Relaxed crystal structures

LiBH4S4 (Pc), relaxed in r2SCAN:
{"group": "Pn", "cell": {"a": 7.952, "b": 6.329, "c": 6.139, "beta": 91.53}, "sites": [["Li", "2a", 0.25, 0.6847, 0], ["B", "2a", -0.0024, 0.1702, 0.0174], ["S", "2a", 0.003, 0.1629, 0.3334], ["S", "2a", -0.0081, 0.8826, 0.9116], ["S", "2a", 0.1943, 0.3021, 0.9036], ["S", "2a", 0.8077, 0.3299, 0.9007], ["H", "2a", 0.0948, 0.339, 0.3699], ["H", "2a", 0.876, 0.8035, 0.0462], ["H", "2a", 0.3057, 0.2158, 0.0482], ["H", "2a", 0.6915, 0.1779, 0.9315]]}

NaBH4S4 (Pc), relaxed in r2SCAN:
{"group": "Pn", "cell": {"a": 8.811, "b": 6.575, "c": 6.016, "beta": 93.17}, "sites": [["Na", "2a", 0.25, 0.6794, 0], ["B", "2a", -0.0077, 0.1434, 0.0759], ["S", "2a", 0.0195, 0.1193, 0.395], ["S", "2a", 0.965, 0.8727, 0.9572], ["S", "2a", 0.1689, 0.2595, 0.9509], ["S", "2a", 0.8216, 0.3194, 0.9845], ["H", "2a", 0.095, 0.2946, 0.4346], ["H", "2a", 0.8669, 0.801, 0.1025], ["H", "2a", 0.2732, 0.1861, 0.1037], ["H", "2a", 0.7141, 0.1721, 0.9802]]}

NaBH4S4 (Cc), relaxed in r2SCAN:
{"group": "Cc", "cell": {"a": 6.768, "b": 10.359, "c": 10.157, "beta": 87.39}, "sites": [["Na", "4a", 0, 0.8207, 0.373], ["B", "4a", 0.0099, 0.8027, -0.0331], ["S", "4a", 0.1908, 0.8059, 0.1085], ["S", "4a", 0.817, 0.9394, 0.9728], ["S", "4a", 0.1639, 0.8274, 0.806], ["S", "4a", 0.8712, 0.6407, -0.0219], ["H", "4a", 0.2512, 0.93, 0.0997], ["H", "4a", 0.7476, 0.9343, 0.099], ["H", "4a", 1.0316, 0.7892, 0.7187], ["H", "4a", -0.0068, 0.5662, 0.9029]]}

NaBH4S4 (I-4), relaxed in r2SCAN:
{"group": "I-4", "cell": {"a": 6.862, "c": 7.731}, "sites": [["B", "2a", 0, 0, 0], ["Na", "2d", 0, 0.5, 0.75], ["S", "8g", 0.1484, 0.1825, 0.1355], ["H", "8g", 1.0203, 0.2219, 0.2629]]}

KBH4S4 (Cc), relaxed in r2SCAN:
{"group": "Cc", "cell": {"a": 7.334, "b": 10.409, "c": 10.381, "beta": 87.35}, "sites": [["K", "4a", 0, 0.8448, 0.38], ["B", "4a", 0.0109, 0.775, 0.9782], ["S", "4a", 0.1992, 0.776, 0.1028], ["S", "4a", 0.8137, 0.8934, 1.0152], ["S", "4a", 0.1245, 0.8312, 0.8167], ["S", "4a", 0.902, 0.6087, 0.9769], ["H", "4a", 0.2537, 0.8996, 0.091], ["H", "4a", 0.748, 0.8494, 0.1305], ["H", "4a", -0.0117, 0.8013, 0.7392], ["H", "4a", 1.0419, 0.5358, 0.9311]]}

CsBH4S4 (Cc), relaxed in r2SCAN:
{"group": "Cc", "cell": {"a": 7.79, "b": 10.8, "c": 10.986, "beta": 89.51}, "sites": [["Cs", "4a", 0, 0.8768, 0.38], ["B", "4a", 0.0055, 0.7383, 1.0007], ["S", "4a", 0.1987, 0.7491, 0.1095], ["S", "4a", 0.8175, 0.8488, 0.0372], ["S", "4a", 0.0912, 0.789, 0.8429], ["S", "4a", 0.9152, 0.5743, 1.0111], ["H", "4a", 0.2478, 0.8666, 0.0857], ["H", "4a", 0.759, 0.8007, 0.1431], ["H", "4a", 0.9522, 0.7624, 0.7756], ["H", "4a", 0.0545, 0.508, 0.9784]]}

CsBH4S4 (I-4), relaxed in r2SCAN:
{"group": "I-4", "cell": {"a": 8.336, "c": 5.564}, "sites": [["B", "2a", 0, 0, 0], ["Cs", "2d", 0, 0.5, 0.75], ["S", "8g", 0.0885, 0.171, 0.1921], ["H", "8g", 0.9695, 0.1831, 0.3553]]}

CsBH4S4 (P4/n), relaxed in r2SCAN:
{"group": "P4/n", "origin": 1, "cell": {"a": 8.446, "c": 5.424}, "sites": [["B", "2a", 0, 0, 0], ["Cs", "2c", 0, 0.5, 0.7669], ["S", "8g", 0.0877, 0.1684, 0.1987], ["H", "8g", 0.9719, 0.175, 0.37]]}
